Relaxed structures from a DFT study of the reaction Si-CH3 + H2 → Si-H + CH4 of one molecule with one Si-CH3 bond in porous organosilicate glass (SiCOH) with two methyl groups to three Si (modelled as Si27C18O45H54)

They can include metastable forms, forms that only their symmetry keeps from distorting, and reference structures, such as a clean host or a free molecule. Many lattices were held, and may come from another functional. Learned potentials proposed many of the starting structures, and made any amorphous part.

A cell of the film with the gas or its products, at a minimum along the reaction's path (18 C, 56 H, 45 O and 27 Si atoms), relaxed in r2SCAN+rVV10:
146
Lattice="13.2797 -0.2623 0.3669 -0.2554 13.3476 0.0317 0.3638 0.0324 12.6453" pbc="T T T"
Si 6.682 3.237 0.276
O 10.16 1.512 0.403
O 3.4 0.417 0.513
O 8.274 3.343 0.522
O 4.213 6.458 0.587
O 5.043 8.94 0.621
Si 3.73 7.995 0.69
O 6.724 10.936 0.704
Si 12.017 4.608 0.965
Si 12.106 12.285 1.012
O 11.678 8.288 1.148
Si 7.452 12.319 1.071
Si 9.557 2.717 1.284
H 1.372 2.447 1.364
O 6.602 0.045 1.536
O 10.679 3.846 1.482
O 5.981 2.595 1.586
H 12.538 1.261 1.698
H 0.663 5.908 1.699
O 12.041 10.842 1.735
H 2.91 3.217 1.756
O 0.569 9.282 2.041
Si 3.063 0.809 2.052
C 2.21 2.432 2.066
O 2.945 8.18 2.077
C 12.384 0.303 2.204
Si 12.278 9.33 2.225
O 8.534 12.062 2.243
C 13.025 5.15 2.403
Si 5.986 1.229 2.451
H 11.421 0.355 2.722
O 9.131 2.152 2.73
H 0.034 4.562 2.662
O 1.952 12.98 2.799
H 13.177 0.157 2.941
O 4.476 0.885 2.878
H 12.46 5.858 3.019
Si 1.878 9.022 2.965
H 1.834 2.686 3.062
O 2.561 10.453 3.339
O 11.514 9.097 3.632
O 6.856 1.405 3.802
Si 8.588 11.943 3.87
Si 2.071 11.863 3.981
Si 8.458 1.579 4.089
H 6.916 10.165 4.148
H 1.054 7.089 4.232
H 6.163 11.759 4.155
O 9.88 11.069 4.265
O 9.066 0.106 4.422
C 1.451 8.077 4.484
C 7.032 11.193 4.506
O 0.568 11.653 4.558
H 11.712 -0.046 4.848
Si 10.687 9.785 4.849
H 8.867 8.141 4.853
H 4.256 12.411 4.964
H 2.333 7.935 5.117
H 0.693 8.611 5.067
H 8.321 3.706 5.28
C 3.223 12.384 5.317
C 8.746 2.72 5.492
H 3.233 0.039 5.648
C 9.561 8.541 5.599
H 7.002 11.181 5.601
H 9.818 2.844 5.675
H 1.295 3.753 5.722
H 0.561 3.878 5.713
C 12.13 -0.134 5.851
H 12.816 0.706 6.012
H 10.135 7.703 6.006
O 11.717 10.34 5.981
Si 12.741 11.602 6.094
H 3.16 11.691 6.162
H 8.286 2.337 6.408
H 8.977 8.976 6.415
H 11.309 -0.04 6.566
O 0.199 11.793 7.18
H 1.86 1.267 7.369
H 10.272 1.837 7.908
H 11.759 2.792 7.853
H 3.039 3.782 8.017
H 2.967 0.101 8.124
C 2.008 0.615 8.238
H 6.254 0.73 8.272
C 11.008 2.362 8.523
H 4.491 4.679 8.473
Si 0.356 12.779 8.464
H 7.071 2.271 8.592
H 0.381 4.632 8.611
C 3.472 4.43 8.787
H 2.892 5.357 8.81
H 1.2 8.93 8.895
O 12.488 -0.024 8.96
C 6.815 1.296 9.022
H 10.49 3.182 9.031
H 2.078 1.243 9.132
H 2.416 7.662 9.142
H 7.75 0.767 9.233
H 2.891 9.367 9.155
C 2.104 8.664 9.454
Si 11.747 1.19 9.733
O 0.584 11.847 9.775
H 0.611 5.78 9.947
H 6.277 5.894 9.881
C 13.354 4.616 9.999
H 12.287 4.864 9.984
H 5.016 7.114 10.146
H 11.468 7.585 10.131
H 5.387 9.727 10.215
O 4.434 2.261 10.306
H 6.426 11.161 10.335
Si 3.475 3.563 10.418
O 10.534 0.559 10.621
Si 5.852 1.51 10.571
C 5.816 6.546 10.631
H 7.1 9.554 10.633
O 12.834 1.902 10.714
O 1.975 3.083 10.815
Si 0.395 3.482 10.798
C 6.214 10.179 10.771
H 11.58 9.193 10.867
H 6.581 7.254 10.964
C 11.311 8.148 11.056
O 2.794 12.4 11.068
O 5.49 0.053 11.2
Si 1.298 11.795 11.22
H 10.244 8.117 11.298
Si 1.802 8.754 11.269
O 6.754 2.362 11.62
O 4.041 4.519 11.603
O 0.623 7.73 11.717
O 1.34 10.253 11.696
Si 5.204 5.559 12.062
O 3.163 8.368 12.054
Si 4.012 12.755 12.075
Si 10.339 0.194 12.181
O 0.51 12.648 12.336
Si 12.306 7.462 12.44
O 8.591 12.943 12.421
Si 5.801 10.376 12.556
O 13.234 3.615 12.676
O 6.455 4.747 12.702
O 11.902 5.911 12.712
O 11.174 12.45 12.675
O 4.538 11.388 12.756

A cell of the film with the gas or its products, at a minimum along the reaction's path (18 C, 56 H, 45 O and 27 Si atoms), relaxed in r2SCAN+rVV10:
146
Lattice="13.2797 -0.2623 0.3669 -0.2554 13.3476 0.0317 0.3638 0.0324 12.6453" pbc="T T T"
Si 6.608 3.383 0.239
O 10.113 1.683 0.313
O 3.334 0.582 0.492
O 8.2 3.483 0.484
O 4.146 6.619 0.552
O 4.978 9.102 0.581
O 6.672 11.082 0.625
Si 3.665 8.156 0.658
Si 11.945 4.795 0.937
Si 7.399 12.457 1.025
Si 12.064 12.465 1.04
O 11.612 8.518 1.066
Si 9.502 2.865 1.22
H 1.346 2.646 1.375
O 10.608 4.009 1.42
O 6.548 0.181 1.489
O 5.9 2.722 1.536
H 12.482 1.456 1.667
H 0.563 6.099 1.71
H 2.9 3.385 1.765
O 12.028 11.037 1.797
Si 3.013 0.971 2.034
O 0.496 9.403 2.037
C 2.189 2.609 2.07
O 2.891 8.34 2.052
C 12.33 0.512 2.199
Si 12.214 9.492 2.201
O 8.457 12.177 2.213
Si 5.932 1.361 2.41
C 12.922 5.335 2.397
H 11.364 0.574 2.711
O 9.1 2.269 2.661
O 1.87 13.154 2.774
H 13.119 0.393 2.944
O 4.43 1 2.856
Si 1.821 9.172 2.944
H 13.204 4.484 3.024
H 12.343 6.038 3.007
H 1.827 2.856 3.073
O 2.492 10.619 3.292
O 11.413 9.212 3.578
O 6.818 1.558 3.746
Si 8.509 12.078 3.842
Si 2.011 12.026 3.935
Si 8.422 1.72 4.029
H 6.754 10.376 4.073
H 0.995 7.263 4.239
O 9.788 11.187 4.246
H 6.083 12.001 4.269
O 9.018 0.244 4.373
C 1.425 8.24 4.479
C 6.945 11.365 4.504
O 0.553 11.815 4.597
H 11.641 0.048 4.826
H 8.779 8.266 4.844
Si 10.606 9.901 4.808
H 2.987 12.463 4.944
H 2.322 8.08 5.085
H 0.698 8.793 5.084
H 8.32 3.861 5.201
C 8.725 2.869 5.422
H 9.798 2.973 5.61
C 9.49 8.66 5.577
H 4.356 10.123 5.574
H 6.986 11.257 5.592
C 12.046 -0.031 5.835
O 11.667 10.445 5.916
H 12.718 0.818 6.004
H 10.067 7.819 5.973
Si 12.669 11.714 6.089
H 8.253 2.502 6.338
H 8.922 9.098 6.404
H 11.214 0.055 6.537
C 4.055 10.039 6.619
H 2.972 10.161 6.696
H 4.338 9.059 7.01
H 1.975 1.183 7.178
H 4.548 10.819 7.203
O 0.068 11.87 7.2
H 10.194 1.969 7.911
H 11.623 3.009 7.876
H 2.975 3.988 7.974
H 2.715 13.292 7.993
C 2.087 0.58 8.086
H 6.175 0.883 8.228
H 4.426 4.876 8.447
Si 0.33 12.907 8.427
H 7 2.42 8.544
C 10.905 2.516 8.538
H 0.311 4.81 8.579
C 3.407 4.622 8.756
H 2.827 5.549 8.795
O 12.539 0.228 8.887
H 2.28 1.25 8.929
H 1.135 9.146 8.876
C 6.739 1.449 8.976
H 10.345 3.288 9.075
H 2.373 7.895 9.099
H 7.671 0.914 9.189
H 2.814 9.606 9.158
C 2.04 8.882 9.435
Si 11.717 1.352 9.709
O 0.491 12.032 9.787
H 0.535 5.965 9.91
H 6.225 6.045 9.856
C 13.283 4.796 9.967
H 12.215 5.036 9.952
H 4.966 7.268 10.117
H 11.408 7.715 10.074
H 5.251 9.893 10.171
O 4.361 2.428 10.253
H 6.308 11.315 10.27
Si 3.407 3.735 10.377
Si 5.776 1.674 10.524
H 6.972 9.7 10.548
O 10.549 0.618 10.579
C 5.764 6.699 10.604
O 12.752 2.095 10.721
C 6.096 10.335 10.709
O 1.907 3.253 10.767
Si 0.333 3.67 10.774
H 11.535 9.341 10.769
H 6.529 7.404 10.941
C 11.253 8.304 10.984
O 2.721 12.561 11.051
O 5.413 0.221 11.164
H 10.185 8.291 11.222
Si 1.731 8.932 11.248
Si 1.223 11.967 11.222
O 6.681 2.529 11.567
O 3.978 4.677 11.57
O 0.557 7.895 11.677
O 1.259 10.424 11.697
Si 5.14 5.714 12.034
O 3.09 8.537 12.032
Si 3.945 12.921 12.05
Si 10.309 0.326 12.148
Si 12.238 7.645 12.389
O 0.458 12.824 12.351
O 8.555 13.091 12.39
Si 5.728 10.533 12.504
O 13.197 3.826 12.654
O 6.383 4.897 12.685
O 11.824 6.104 12.695
O 4.478 11.557 12.73
O 11.122 12.593 12.713

A cell of the film after the reaction, with the volatile product taken out (17 C, 52 H, 45 O and 27 Si atoms), relaxed in r2SCAN+rVV10:
141
Lattice="13.2797 -0.2623 0.3669 -0.2554 13.3476 0.0317 0.3638 0.0324 12.6453" pbc="T T T"
Si 6.613 3.39 0.246
O 10.102 1.683 0.334
O 3.333 0.577 0.519
O 8.204 3.498 0.496
O 4.13 6.613 0.538
Si 3.655 8.152 0.634
O 4.971 9.095 0.581
O 6.656 11.086 0.655
Si 11.963 4.791 0.922
O 11.597 8.51 1.045
Si 7.393 12.457 1.048
Si 12.057 12.463 1.027
Si 9.506 2.879 1.23
H 1.35 2.653 1.393
O 10.622 4.016 1.411
O 6.551 0.19 1.512
O 5.903 2.73 1.543
H 12.491 1.45 1.662
H 0.584 6.098 1.688
H 2.909 3.392 1.762
O 12.001 11.032 1.776
O 2.856 8.337 2.014
O 0.465 9.401 2.028
Si 3.019 0.982 2.059
C 2.199 2.622 2.082
C 12.332 0.505 2.192
Si 12.185 9.488 2.185
O 8.45 12.172 2.236
Si 5.938 1.376 2.427
C 12.944 5.335 2.378
H 11.367 0.572 2.704
O 9.11 2.304 2.681
O 1.878 13.173 2.811
H 13.122 0.378 2.936
O 4.437 1.017 2.879
Si 1.799 9.171 2.918
H 13.227 4.486 3.007
H 12.366 6.04 2.987
H 1.845 2.881 3.085
O 2.473 10.617 3.258
O 11.374 9.215 3.557
O 6.829 1.581 3.759
Si 2.011 12.012 3.939
Si 8.501 12.096 3.867
Si 8.432 1.742 4.043
H 1.042 7.241 4.227
H 6.717 10.427 4.16
O 9.765 11.188 4.279
H 6.077 12.07 4.29
O 9.032 0.266 4.376
C 1.42 8.241 4.458
C 6.925 11.428 4.551
O 0.551 11.805 4.598
H 11.633 0.034 4.815
Si 10.593 9.895 4.809
H 8.758 8.271 4.863
H 0.657 8.767 5.042
H 2.995 12.404 4.959
H 2.312 8.131 5.082
H 8.33 3.877 5.226
C 8.733 2.883 5.442
H 9.806 2.985 5.632
C 9.49 8.647 5.584
H 6.966 11.367 5.644
C 12.035 -0.045 5.825
H 10.071 7.794 5.949
O 11.672 10.428 5.906
H 12.703 0.806 5.998
Si 12.664 11.704 6.085
H 8.259 2.513 6.356
H 8.948 9.073 6.433
H 11.199 0.038 6.525
H 1.886 1.241 7.164
O 0.057 11.873 7.199
H 2.927 0.037 7.94
H 10.19 1.995 7.915
H 11.641 3.004 7.877
H 2.981 3.968 7.969
C 2.023 0.64 8.07
H 6.218 0.813 8.266
H 4.439 4.845 8.438
Si 0.302 12.919 8.421
C 10.911 2.53 8.54
H 7.048 2.353 8.555
H 0.329 4.78 8.569
C 3.419 4.599 8.75
H 2.846 5.53 8.789
H 1.123 9.144 8.849
O 12.486 0.201 8.896
H 2.196 1.315 8.914
C 6.774 1.394 9.008
H 10.367 3.316 9.073
H 2.33 7.864 9.076
H 2.819 9.563 9.102
H 7.699 0.86 9.249
C 2.029 8.865 9.399
Si 11.698 1.352 9.714
O 0.503 12.05 9.777
H 12.239 5.023 9.941
H 0.566 5.936 9.896
H 6.23 6.035 9.855
C 13.305 4.772 9.956
H 11.434 7.7 10.048
H 4.965 7.254 10.106
O 4.383 2.412 10.245
H 5.281 9.887 10.184
H 6.312 11.328 10.29
Si 3.42 3.713 10.37
Si 5.795 1.66 10.54
O 10.513 0.649 10.589
C 5.763 6.688 10.599
H 7.001 9.725 10.578
O 12.757 2.075 10.717
H 11.533 9.329 10.742
C 6.112 10.345 10.728
O 1.919 3.226 10.761
Si 0.345 3.647 10.767
H 6.524 7.398 10.937
C 11.263 8.288 10.956
O 2.728 12.584 11.057
O 5.425 0.221 11.205
H 10.194 8.26 11.185
Si 1.74 8.935 11.217
Si 1.233 11.977 11.213
O 6.693 2.534 11.575
O 3.984 4.658 11.565
O 0.566 7.906 11.664
O 1.282 10.429 11.669
Si 5.137 5.706 12.028
O 3.104 8.535 11.99
Si 3.944 12.923 12.071
Si 10.294 0.335 12.156
O 0.458 12.814 12.348
Si 12.245 7.642 12.368
O 8.547 13.086 12.41
Si 5.723 10.534 12.519
O 13.21 3.812 12.645
O 6.382 4.902 12.69
O 11.846 6.096 12.672
O 4.463 11.548 12.741
O 11.121 12.604 12.694

A cell of the film after the reaction, with the volatile product taken out (17 C, 52 H, 45 O and 27 Si atoms), relaxed in r2SCAN+rVV10:
141
Lattice="13.2797 -0.2623 0.3669 -0.2554 13.3476 0.0317 0.3638 0.0324 12.6453" pbc="T T T"
Si 6.786 3.483 0.234
O 10.269 1.767 0.333
O 3.514 0.676 0.504
O 8.377 3.59 0.48
O 4.313 6.708 0.528
Si 3.824 8.241 0.629
O 5.133 9.194 0.586
O 6.829 11.178 0.664
Si 12.128 4.894 0.904
O 11.759 8.611 1.032
Si 7.569 12.552 1.04
Si 12.229 12.558 1.024
Si 9.676 2.973 1.22
H 1.518 2.731 1.369
O 10.792 4.11 1.394
O 6.727 0.288 1.499
O 6.079 2.828 1.535
H 12.653 1.546 1.658
H 0.749 6.203 1.67
H 3.064 3.486 1.757
O 12.181 11.127 1.774
Si 3.193 1.074 2.044
O 3.019 8.414 2.007
O 0.629 9.479 2.023
C 2.359 2.707 2.067
C 12.5 0.6 2.188
Si 12.353 9.58 2.176
O 8.633 12.282 2.225
Si 6.112 1.472 2.416
C 13.109 5.441 2.36
H 0.111 4.854 2.622
H 11.536 0.663 2.704
O 9.279 2.41 2.676
O 2.057 13.26 2.794
H 13.292 0.476 2.929
O 4.61 1.114 2.866
Si 1.967 9.255 2.91
H 12.532 6.146 2.969
H 1.991 2.959 3.066
O 2.643 10.703 3.235
O 11.538 9.305 3.546
O 7 1.673 3.751
Si 2.199 12.1 3.923
Si 8.685 12.199 3.855
Si 8.602 1.843 4.036
H 6.92 10.512 4.116
H 1.196 7.341 4.232
O 9.957 11.3 4.267
H 6.26 12.143 4.287
O 9.207 0.369 4.372
C 1.592 8.336 4.458
C 7.117 11.506 4.53
O 0.75 11.9 4.606
H 11.839 0.136 4.81
Si 10.769 9.998 4.8
H 8.917 8.392 4.869
H 3.201 12.488 4.927
H 0.844 8.875 5.049
H 2.49 8.213 5.071
H 8.475 3.975 5.219
C 8.892 2.987 5.436
H 9.963 3.103 5.627
C 9.657 8.764 5.584
H 7.164 11.418 5.62
C 12.23 0.049 5.824
H 10.234 7.907 5.945
O 11.858 10.521 5.891
H 12.899 0.897 6.009
Si 12.852 11.794 6.083
H 8.423 2.61 6.35
H 9.126 9.195 6.437
H 11.387 0.131 6.515
H 2.089 1.304 7.173
O 0.23 11.951 7.203
H 11.803 3.071 7.842
H 3.113 0.083 7.947
H 10.357 2.054 7.896
H 3.154 4.058 7.956
C 2.216 0.698 8.077
H 6.365 0.952 8.238
H 4.612 4.939 8.423
Si 0.482 12.995 8.425
H 7.188 2.492 8.544
C 11.077 2.6 8.513
H 0.492 4.905 8.553
C 3.592 4.693 8.735
H 3.019 5.624 8.77
O 12.674 0.289 8.899
H 2.399 1.368 8.923
H 1.287 9.273 8.852
C 6.926 1.524 8.983
H 10.53 3.39 9.037
H 2.497 7.992 9.059
H 2.981 9.693 9.107
H 7.859 0.992 9.203
C 2.194 8.988 9.397
C 0.189 5.149 9.576
Si 11.872 1.443 9.701
H 6.407 6.12 9.843
O 0.672 12.124 9.783
H 12.401 5.133 9.933
H 0.725 6.05 9.89
H 11.594 7.81 10.034
H 5.145 7.343 10.085
O 4.545 2.509 10.248
H 5.474 9.977 10.181
H 6.51 11.414 10.297
Si 3.586 3.813 10.359
Si 5.961 1.76 10.527
O 10.691 0.741 10.582
C 5.94 6.779 10.582
H 7.19 9.809 10.594
O 12.921 2.186 10.698
O 2.083 3.331 10.743
Si 0.511 3.757 10.748
H 11.701 9.435 10.732
C 6.302 10.432 10.735
H 6.702 7.488 10.918
C 11.426 8.396 10.943
O 2.899 12.677 11.051
O 5.598 0.313 11.18
H 10.355 8.374 11.171
Si 1.908 9.034 11.217
Si 1.406 12.068 11.217
O 6.863 2.622 11.566
O 4.15 4.761 11.552
O 0.727 8.007 11.651
O 1.459 10.525 11.689
Si 5.311 5.802 12.014
O 3.272 8.618 11.984
Si 10.467 0.423 12.148
Si 4.121 13.02 12.056
O 0.632 12.916 12.346
Si 12.406 7.743 12.354
O 8.72 13.169 12.394
Si 5.899 10.628 12.521
O 13.378 3.918 12.627
O 6.555 4.992 12.672
O 12.005 6.198 12.656
O 4.643 11.647 12.73
O 11.296 12.693 12.687

A cell of the film after the gas was taken out (18 C, 54 H, 45 O and 27 Si atoms), relaxed in r2SCAN+rVV10:
144
Lattice="13.2797 -0.2623 0.3669 -0.2554 13.3476 0.0317 0.3638 0.0324 12.6453" pbc="T T T"
Si 6.682 3.237 0.276
O 10.16 1.512 0.403
O 3.4 0.417 0.513
O 8.274 3.343 0.522
O 4.213 6.458 0.587
O 5.043 8.94 0.621
Si 3.73 7.995 0.69
O 6.724 10.936 0.704
Si 12.017 4.608 0.965
Si 12.106 12.285 1.012
O 11.678 8.288 1.148
Si 7.452 12.319 1.071
Si 9.557 2.717 1.284
H 1.372 2.447 1.364
O 6.602 0.045 1.536
O 10.679 3.846 1.482
O 5.981 2.595 1.586
H 12.538 1.261 1.698
H 0.663 5.908 1.699
O 12.041 10.842 1.735
H 2.91 3.217 1.756
O 0.569 9.282 2.041
Si 3.063 0.809 2.052
C 2.21 2.432 2.066
O 2.945 8.18 2.077
C 12.384 0.303 2.204
Si 12.278 9.33 2.225
O 8.534 12.062 2.243
C 13.025 5.15 2.403
Si 5.986 1.229 2.451
H 11.421 0.355 2.722
O 9.131 2.152 2.73
H 0.034 4.562 2.662
O 1.952 12.98 2.799
H 13.177 0.157 2.941
O 4.476 0.885 2.878
H 12.46 5.858 3.019
Si 1.878 9.022 2.965
H 1.834 2.686 3.062
O 2.561 10.453 3.339
O 11.514 9.097 3.632
O 6.856 1.405 3.802
Si 8.588 11.943 3.87
Si 2.071 11.863 3.981
Si 8.458 1.579 4.089
H 6.916 10.165 4.148
H 1.054 7.089 4.232
H 6.163 11.759 4.155
O 9.88 11.069 4.265
O 9.066 0.106 4.422
C 1.451 8.077 4.484
C 7.032 11.193 4.506
O 0.568 11.653 4.558
H 11.712 -0.046 4.848
Si 10.687 9.785 4.849
H 8.867 8.141 4.853
H 4.256 12.411 4.964
H 2.333 7.935 5.117
H 0.693 8.611 5.067
H 8.321 3.706 5.28
C 3.223 12.384 5.317
C 8.746 2.72 5.492
H 3.233 0.039 5.648
C 9.561 8.541 5.599
H 7.002 11.181 5.601
H 9.818 2.844 5.675
C 12.13 -0.134 5.851
H 12.816 0.706 6.012
H 10.135 7.703 6.006
O 11.717 10.34 5.981
Si 12.741 11.602 6.094
H 3.16 11.691 6.162
H 8.286 2.337 6.408
H 8.977 8.976 6.415
H 11.309 -0.04 6.566
O 0.199 11.793 7.18
H 1.86 1.267 7.369
H 10.272 1.837 7.908
H 11.759 2.792 7.853
H 3.039 3.782 8.017
H 2.967 0.101 8.124
C 2.008 0.615 8.238
H 6.254 0.73 8.272
C 11.008 2.362 8.523
H 4.491 4.679 8.473
Si 0.356 12.779 8.464
H 7.071 2.271 8.592
H 0.381 4.632 8.611
C 3.472 4.43 8.787
H 2.892 5.357 8.81
H 1.2 8.93 8.895
O 12.488 -0.024 8.96
C 6.815 1.296 9.022
H 10.49 3.182 9.031
H 2.078 1.243 9.132
H 2.416 7.662 9.142
H 7.75 0.767 9.233
H 2.891 9.367 9.155
C 2.104 8.664 9.454
Si 11.747 1.19 9.733
O 0.584 11.847 9.775
H 0.611 5.78 9.947
H 6.277 5.894 9.881
C 13.354 4.616 9.999
H 12.287 4.864 9.984
H 5.016 7.114 10.146
H 11.468 7.585 10.131
H 5.387 9.727 10.215
O 4.434 2.261 10.306
H 6.426 11.161 10.335
Si 3.475 3.563 10.418
O 10.534 0.559 10.621
Si 5.852 1.51 10.571
C 5.816 6.546 10.631
H 7.1 9.554 10.633
O 12.834 1.902 10.714
O 1.975 3.083 10.815
Si 0.395 3.482 10.798
C 6.214 10.179 10.771
H 11.58 9.193 10.867
H 6.581 7.254 10.964
C 11.311 8.148 11.056
O 2.794 12.4 11.068
O 5.49 0.053 11.2
Si 1.298 11.795 11.22
H 10.244 8.117 11.298
Si 1.802 8.754 11.269
O 6.754 2.362 11.62
O 4.041 4.519 11.603
O 0.623 7.73 11.717
O 1.34 10.253 11.696
Si 5.204 5.559 12.062
O 3.163 8.368 12.054
Si 4.012 12.755 12.075
Si 10.339 0.194 12.181
O 0.51 12.648 12.336
Si 12.306 7.462 12.44
O 8.591 12.943 12.421
Si 5.801 10.376 12.556
O 13.234 3.615 12.676
O 6.455 4.747 12.702
O 11.902 5.911 12.712
O 11.174 12.45 12.675
O 4.538 11.388 12.756

A cell of the film with the gas or its products, at a minimum along the reaction's path (18 C, 56 H, 45 O and 27 Si atoms), relaxed in r2SCAN+rVV10:
146
Lattice="13.2797 -0.2623 0.3669 -0.2554 13.3476 0.0317 0.3638 0.0324 12.6453" pbc="T T T"
Si 6.616 3.303 0.315
O 10.074 1.56 0.442
O 3.388 0.462 0.52
O 8.209 3.411 0.547
O 4.143 6.517 0.618
Si 3.678 8.059 0.728
O 5.001 8.992 0.669
O 6.67 10.999 0.813
Si 11.96 4.667 0.98
Si 12.061 12.355 1.015
Si 7.409 12.393 1.115
O 11.636 8.35 1.17
H 1.351 2.506 1.337
Si 9.49 2.782 1.311
O 10.618 3.906 1.489
O 6.569 0.14 1.553
O 5.923 2.68 1.64
H 12.49 1.331 1.706
H 2.886 3.273 1.744
H 0.606 5.957 1.728
O 11.994 10.91 1.734
C 2.182 2.491 2.047
Si 3.029 0.864 2.052
O 2.893 8.247 2.116
O 0.522 9.36 2.062
C 12.339 0.371 2.21
Si 12.23 9.403 2.239
O 8.504 12.171 2.281
C 12.963 5.202 2.425
Si 5.938 1.302 2.487
H 11.376 0.418 2.728
O 9.066 2.24 2.767
O 1.906 13.041 2.794
H 13.133 0.224 2.945
O 4.43 0.935 2.9
H 1.797 2.746 3.04
H 12.397 5.912 3.038
Si 1.823 9.095 2.995
H 13.242 4.35 3.051
O 2.508 10.525 3.369
O 11.462 9.182 3.645
O 6.802 1.465 3.844
Si 8.551 12.039 3.908
Si 2.012 11.941 3.992
Si 8.402 1.664 4.129
H 6.87 10.265 4.169
H 6.124 11.864 4.185
H 0.964 7.179 4.267
O 9.838 11.157 4.297
O 9.028 0.199 4.469
C 1.386 8.157 4.516
C 6.989 11.29 4.534
O 0.502 11.74 4.556
H 11.671 0.049 4.863
H 8.806 8.233 4.867
Si 10.639 9.863 4.868
H 4.188 12.432 5.039
H 2.269 7.997 5.142
H 0.644 8.709 5.103
H 8.242 3.796 5.305
C 3.141 12.465 5.346
C 8.674 2.815 5.527
H 3.182 0.139 5.642
C 9.51 8.619 5.611
H 6.959 11.273 5.628
H 9.743 2.948 5.717
C 12.07 -0.057 5.872
H 10.08 7.771 6.003
O 11.67 10.411 6.002
H 12.751 0.782 6.06
Si 12.687 11.68 6.105
H 3.006 11.8 6.206
H 8.21 2.435 6.441
H 8.937 9.049 6.438
H 11.236 0.024 6.574
O 0.155 11.875 7.186
H 1.754 1.375 7.391
H 10.21 1.888 7.916
H 11.703 2.833 7.856
H 2.995 3.847 8.036
H 2.889 0.226 8.125
H 4.621 11.718 8.129
C 1.922 0.72 8.253
H 6.221 0.916 8.258
C 10.949 2.414 8.529
H 4.445 4.738 8.507
Si 0.296 12.853 8.478
H 0.318 4.699 8.627
H 7.051 2.425 8.683
C 3.423 4.49 8.813
H 2.847 5.419 8.836
H 4.462 11.926 8.825
H 1.18 8.982 8.914
O 12.412 0.02 8.993
C 6.776 1.43 9.048
H 10.435 3.241 9.029
H 7.702 0.878 9.242
H 1.986 1.341 9.151
H 2.401 7.723 9.177
H 2.865 9.43 9.193
C 2.079 8.723 9.483
Si 11.677 1.248 9.751
O 0.547 11.912 9.778
H 6.205 5.963 9.909
C 13.294 4.681 10.017
H 12.229 4.935 10.005
H 0.558 5.84 9.966
H 11.441 7.666 10.147
H 4.943 7.18 10.178
H 5.505 9.789 10.241
O 4.372 2.318 10.343
Si 3.413 3.623 10.443
H 6.572 11.193 10.439
O 10.457 0.637 10.644
Si 5.797 1.578 10.594
O 12.767 1.965 10.727
C 5.744 6.612 10.661
O 1.91 3.141 10.83
Si 0.332 3.542 10.812
H 7.181 9.569 10.777
H 11.527 9.266 10.904
C 6.303 10.217 10.855
H 6.508 7.319 10.997
C 11.269 8.215 11.078
O 2.754 12.449 11.08
O 5.448 0.098 11.18
Si 1.252 11.857 11.228
H 10.201 8.168 11.31
Si 1.758 8.818 11.295
O 3.97 4.581 11.631
O 6.679 2.406 11.677
O 0.582 7.79 11.741
O 1.28 10.317 11.708
Si 5.132 5.621 12.09
O 3.115 8.45 12.096
Si 3.983 12.8 12.074
Si 10.274 0.252 12.2
O 0.466 12.718 12.339
O 8.537 12.97 12.438
Si 12.264 7.525 12.461
Si 5.788 10.422 12.611
O 13.174 3.673 12.691
O 6.387 4.809 12.723
O 11.854 5.976 12.73
O 4.514 11.431 12.745
O 11.131 12.522 12.676
